Relaxed surfaces of Hf4C3 (C2/c)

Miller indices refer to the conventional cell with roughly a = 6.6 Å, b = 13.1 Å, c = 5.7 Å, beta = 125.3°. A slab's termination, or an adsorbate's site, needn't be the most stable one. Unless it was free, the lattice is the bulk crystal's, which may come from another functional.

A (001) slab (12 C and 16 Hf atoms), relaxed in r2SCAN:
28
Lattice="6.5437 0 0 -3.2718 6.564 0 0 0 22.1756" pbc="T T F"
C 4.077 4.122 7.548
C 0.794 0.799 7.601
C 0.825 4.102 7.586
Hf 2.528 5.671 7.609
Hf -0.772 2.511 7.705
Hf 2.397 2.546 7.701
Hf -0.866 5.675 7.734
Hf 0.847 0.871 9.837
C -0.817 2.451 9.909
C 2.453 2.453 9.903
C -0.819 5.753 9.923
Hf 4.039 0.879 10.001
Hf 0.779 4.059 9.955
Hf 4.128 4.056 9.961
Hf -0.857 2.508 12.214
Hf 2.493 2.505 12.22
Hf -0.767 5.685 12.175
C 4.091 0.811 12.252
C 0.818 4.111 12.273
C 4.089 4.113 12.267
Hf 2.425 5.693 12.338
Hf 4.138 0.889 14.442
Hf 0.875 4.018 14.474
Hf 4.044 4.053 14.471
Hf 0.744 0.893 14.566
C -0.805 2.442 14.627
C 2.447 2.462 14.59
C 2.478 5.765 14.575

A (001) slab with CO added as an adsorbate (13 C, 16 Hf and 1 O atoms), relaxed in r2SCAN with the first 14 atoms held:
30
Lattice="6.5437 0 0 -3.2718 6.564 0 0 0 22.1756" pbc="T T F"
C 0.825 4.102 6.336
C 4.077 4.122 6.298
C 0.794 0.799 6.351
Hf 2.528 5.671 6.359
Hf -0.772 2.511 6.455
Hf 2.397 2.546 6.451
Hf -0.866 5.675 6.484
Hf 0.847 0.871 8.587
C -0.817 2.451 8.659
C 2.453 2.453 8.653
Hf 0.779 4.059 8.705
Hf 4.128 4.056 8.711
C -0.819 5.753 8.673
Hf 4.039 0.879 8.751
C 4.095 0.813 11.001
Hf -0.85 2.498 10.965
Hf 2.5 2.521 10.969
C 0.816 4.119 11.027
C 4.089 4.087 11.013
Hf -0.8 5.688 10.966
Hf 2.433 5.697 11.077
Hf 4.134 0.859 13.188
Hf 0.854 4.053 13.222
C 2.414 5.755 13.204
C 2.463 2.444 13.321
C -0.784 2.453 13.338
Hf 4.104 4.1 13.292
Hf 0.838 0.831 13.422
C -0.754 5.758 13.398
O -1.674 5.732 14.519
